Relaxed surfaces of Cd5Al6O14 (Cmc21)

Miller indices refer to the conventional cell with roughly a = 11.2 Å, b = 10.8 Å, c = 10.1 Å. A slab's termination, or an adsorbate's site, needn't be the most stable one. Unless it was free, the lattice is the bulk crystal's, which may come from another functional.

A (110) slab (12 Al, 10 Cd and 28 O atoms), relaxed in r2SCAN with the first 20 atoms held:
50
Lattice="7.846 0 0 0 10.0873 0 0 0 22.3745" pbc="T T F"
O 6.141 6.446 9.633
Al 6.115 8.201 9.606
Cd 4.145 5.502 9.788
Al 2.544 2.737 10.061
O 6.738 1.73 10.245
O 3.822 1.688 10.718
Cd 7.449 5.05 10.973
O 2.191 9.135 11.092
Al 5.414 2.335 11.196
O 1.817 3.801 11.217
Al 2.056 7.378 11.179
O 5.654 8.845 11.157
O 5.28 4.091 11.282
Cd 0.022 0.007 11.402
O 3.649 6.732 11.657
O 0.732 6.774 12.13
Al 4.927 7.78 12.314
Cd 3.326 0.458 12.586
O 1.33 1.402 12.741
Al 1.356 3.158 12.768
O 0.407 6.503 7.208
O 4.24 6.17 7.278
O 2.299 8.648 7.544
Cd 6.331 5.596 7.557
Al 3.76 7.751 7.646
Cd 1.736 4.952 7.853
Al 0.969 7.757 8.313
O 7.558 3.876 8.4
O 4.822 8.764 8.53
O 3.186 3.797 8.819
Al 7.79 2.347 9.079
O 1.472 1.604 9.235
O 7.702 8.779 9.188
Cd 3.058 10.012 9.296
O 1.951 6.789 9.503
O 5.52 1.745 12.871
Cd 4.412 4.969 13.079
O 5.999 6.647 13.14
O 7.615 3.735 13.186
Al 7.527 7.39 13.296
O 4.284 8.841 13.555
O 2.648 3.72 13.845
O 7.759 8.92 13.975
Al 6.502 2.713 14.061
Cd 5.735 9.996 14.522
Al 3.711 2.707 14.728
Cd 1.14 0.552 14.818
O 5.172 3.605 14.83
O 3.23 1.126 15.097
O 7.064 1.46 15.167

A (110) slab (12 Al, 10 Cd and 28 O atoms), relaxed in r2SCAN with the first 30 atoms held:
50
Lattice="7.846 0 0 0 10.0873 0 0 0 22.3745" pbc="T T F"
O 4.24 6.17 6.028
O 0.407 6.503 5.958
Cd 6.331 5.596 6.307
O 2.299 8.648 6.294
Al 3.76 7.751 6.396
Cd 1.736 4.952 6.603
O 7.558 3.876 7.15
Al 0.969 7.757 7.063
O 4.822 8.764 7.28
O 3.186 3.797 7.569
Al 7.79 2.347 7.829
O 7.702 8.779 7.938
O 1.472 1.604 7.985
Cd 3.058 10.012 8.046
O 1.951 6.789 8.253
O 6.141 6.446 8.383
Al 6.115 8.201 8.356
Cd 4.145 5.502 8.538
Al 2.544 2.737 8.811
O 6.738 1.73 8.995
O 3.822 1.688 9.468
Cd 7.449 5.05 9.723
O 2.191 9.135 9.842
Al 5.414 2.335 9.946
Al 2.056 7.378 9.929
O 5.654 8.845 9.907
O 1.817 3.801 9.967
O 5.28 4.091 10.032
Cd 0.022 0.007 10.152
O 3.649 6.732 10.407
O 0.723 6.715 10.841
Al 4.81 7.878 11.103
Cd 3.241 0.447 11.311
O 1.266 1.448 11.413
Al 1.337 3.219 11.536
O 5.509 1.773 11.634
Cd 4.445 5 11.83
O 5.928 6.744 11.911
Al 7.477 7.444 11.917
O 7.601 3.787 11.971
O 4.191 8.903 12.352
O 7.739 9.015 12.503
O 2.639 3.766 12.596
Al 6.488 2.744 12.819
Cd 5.713 10.045 13.227
Cd 1.113 0.605 13.509
Al 3.697 2.736 13.461
O 5.158 3.628 13.59
O 3.192 1.163 13.821
O 7.047 1.479 13.919

A (110) slab with OH added as an adsorbate (12 Al, 10 Cd, 1 H and 29 O atoms, net moment 1 μB), relaxed in r2SCAN with the first 30 atoms held:
52
Lattice="7.846 0 0 0 10.0873 0 0 0 22.3745" pbc="T T F"
O 4.24 6.17 6.028
O 0.407 6.503 5.958
Cd 6.331 5.596 6.307
O 2.299 8.648 6.294
Al 3.76 7.751 6.396
Cd 1.736 4.952 6.603
O 7.558 3.876 7.15
Al 0.969 7.757 7.063
O 4.822 8.764 7.28
O 3.186 3.797 7.569
Al 7.79 2.347 7.829
O 7.702 8.779 7.938
O 1.472 1.604 7.985
Cd 3.058 10.012 8.046
O 1.951 6.789 8.253
O 6.141 6.446 8.383
Al 6.115 8.201 8.356
Cd 4.145 5.502 8.538
Al 2.544 2.737 8.811
O 6.738 1.73 8.995
O 3.822 1.688 9.468
Cd 7.449 5.05 9.723
O 2.191 9.135 9.842
Al 5.414 2.335 9.946
Al 2.056 7.378 9.929
O 5.654 8.845 9.907
O 1.817 3.801 9.967
O 5.28 4.091 10.032
Cd 0.022 0.007 10.152
O 3.649 6.732 10.407
O 0.696 6.727 10.785
Al 4.925 7.783 11.055
Cd 3.204 0.291 11.313
O 1.333 1.43 11.37
Al 1.45 3.209 11.544
O 5.379 1.887 11.739
Cd 4.562 5.038 11.934
O 6.023 6.709 11.897
O 7.72 3.725 12.041
Al 7.69 7.264 12.229
O 7.728 9.058 12.249
O 4.264 8.815 12.307
O 2.855 3.652 12.477
Al 6.616 2.74 12.922
Al 4.02 2.529 13.067
Cd 5.841 9.915 13.162
Cd 1.162 0.425 13.439
O 3.296 1.007 13.504
O 5.273 3.572 13.673
O 0.502 6.833 13.763
O 7.138 1.37 13.884
H 0.573 5.922 14.047

A (110) slab (12 Al, 10 Cd and 28 O atoms), relaxed in r2SCAN with the first 30 atoms held:
50
Lattice="7.846 0 0 0 10.0873 0 0 0 22.3745" pbc="T T F"
O 4.24 6.17 6.028
O 0.407 6.503 5.958
Cd 6.331 5.596 6.307
O 2.299 8.648 6.294
Al 3.76 7.751 6.396
Cd 1.736 4.952 6.603
O 7.558 3.876 7.15
Al 0.969 7.757 7.063
O 4.822 8.764 7.28
O 3.186 3.797 7.569
Al 7.79 2.347 7.829
O 7.702 8.779 7.938
O 1.472 1.604 7.985
Cd 3.058 10.012 8.046
O 1.951 6.789 8.253
O 6.141 6.446 8.383
Al 6.115 8.201 8.356
Cd 4.145 5.502 8.538
Al 2.544 2.737 8.811
O 6.738 1.73 8.995
O 3.822 1.688 9.468
Cd 7.449 5.05 9.723
O 2.191 9.135 9.842
Al 5.414 2.335 9.946
Al 2.056 7.378 9.929
O 5.654 8.845 9.907
O 1.817 3.801 9.967
O 5.28 4.091 10.032
Cd 0.022 0.007 10.152
O 3.649 6.732 10.407
O 0.735 6.711 10.843
Al 4.834 7.853 11.097
Cd 3.223 0.378 11.304
O 1.249 1.425 11.388
Al 1.385 3.192 11.529
O 5.349 1.91 11.739
Cd 4.472 5.017 11.862
O 5.961 6.723 11.889
Al 7.503 7.436 11.934
O 7.663 3.789 11.982
O 4.234 8.864 12.355
O 2.766 3.662 12.499
O 7.756 9.007 12.52
Al 6.56 2.802 12.879
Al 3.94 2.589 13.164
Cd 5.728 10.022 13.256
Cd 1.178 0.616 13.511
O 5.228 3.665 13.631
O 3.288 1.091 13.679
O 7.094 1.459 13.884

A (110) slab (12 Al, 10 Cd and 28 O atoms), relaxed in HSE06+D4 with the first 30 atoms held:
50
Lattice="7.846 0 0 0 10.0873 0 0 0 22.3745" pbc="T T F"
O 4.24 6.17 6.028
O 0.407 6.503 5.958
Cd 6.331 5.596 6.307
O 2.299 8.648 6.294
Al 3.76 7.751 6.396
Cd 1.736 4.952 6.603
O 7.558 3.876 7.15
Al 0.969 7.757 7.063
O 4.822 8.764 7.28
O 3.186 3.797 7.569
Al 7.79 2.347 7.829
O 7.702 8.779 7.938
O 1.472 1.604 7.985
Cd 3.058 10.012 8.046
O 1.951 6.789 8.253
O 6.141 6.446 8.383
Al 6.115 8.201 8.356
Cd 4.145 5.502 8.538
Al 2.544 2.737 8.811
O 6.738 1.73 8.995
O 3.822 1.688 9.468
Cd 7.449 5.05 9.723
O 2.191 9.135 9.842
Al 5.414 2.335 9.946
Al 2.056 7.378 9.929
O 5.654 8.845 9.907
O 1.817 3.801 9.967
O 5.28 4.091 10.032
Cd 0.022 0.007 10.152
O 3.649 6.732 10.407
O 0.715 6.716 10.823
Al 4.803 7.881 11.092
Cd 3.234 0.444 11.286
O 1.27 1.445 11.394
Al 1.341 3.21 11.524
O 5.485 1.786 11.632
Cd 4.441 5.002 11.814
O 5.923 6.75 11.896
Al 7.462 7.46 11.873
O 7.605 3.772 11.951
O 4.194 8.918 12.329
O 7.734 9.029 12.446
O 2.649 3.761 12.568
Al 6.487 2.747 12.8
Cd 5.722 10.043 13.189
Al 3.711 2.726 13.413
Cd 1.111 0.623 13.486
O 5.16 3.631 13.567
O 3.177 1.173 13.794
O 7.045 1.473 13.884

A (110) slab with OH added as an adsorbate (12 Al, 10 Cd, 1 H and 29 O atoms, net moment 1 μB), relaxed in HSE06+D4 with the first 30 atoms held:
52
Lattice="7.846 0 0 0 10.0873 0 0 0 22.3745" pbc="T T F"
O 4.24 6.17 6.028
O 0.407 6.503 5.958
Cd 6.331 5.596 6.307
O 2.299 8.648 6.294
Al 3.76 7.751 6.396
Cd 1.736 4.952 6.603
O 7.558 3.876 7.15
Al 0.969 7.757 7.063
O 4.822 8.764 7.28
O 3.186 3.797 7.569
Al 7.79 2.347 7.829
O 7.702 8.779 7.938
O 1.472 1.604 7.985
Cd 3.058 10.012 8.046
O 1.951 6.789 8.253
O 6.141 6.446 8.383
Al 6.115 8.201 8.356
Cd 4.145 5.502 8.538
Al 2.544 2.737 8.811
O 6.738 1.73 8.995
O 3.822 1.688 9.468
Cd 7.449 5.05 9.723
O 2.191 9.135 9.842
Al 5.414 2.335 9.946
Al 2.056 7.378 9.929
O 5.654 8.845 9.907
O 1.817 3.801 9.967
O 5.28 4.091 10.032
Cd 0.022 0.007 10.152
O 3.649 6.732 10.407
O 0.685 6.73 10.762
Al 4.925 7.777 11.033
Cd 3.179 0.273 11.292
O 1.351 1.42 11.355
Al 1.458 3.198 11.531
O 5.386 1.875 11.727
Cd 4.578 5.039 11.92
O 6.01 6.731 11.909
O 7.733 3.702 12.037
Al 7.688 7.271 12.204
O 7.729 9.062 12.215
O 4.25 8.824 12.286
O 2.868 3.637 12.452
Al 6.627 2.734 12.916
Al 4.044 2.517 12.996
Cd 5.864 9.903 13.12
Cd 1.136 0.416 13.41
O 3.298 0.985 13.426
O 5.273 3.557 13.643
O 0.526 6.851 13.725
O 7.137 1.36 13.868
H 0.63 5.937 13.977
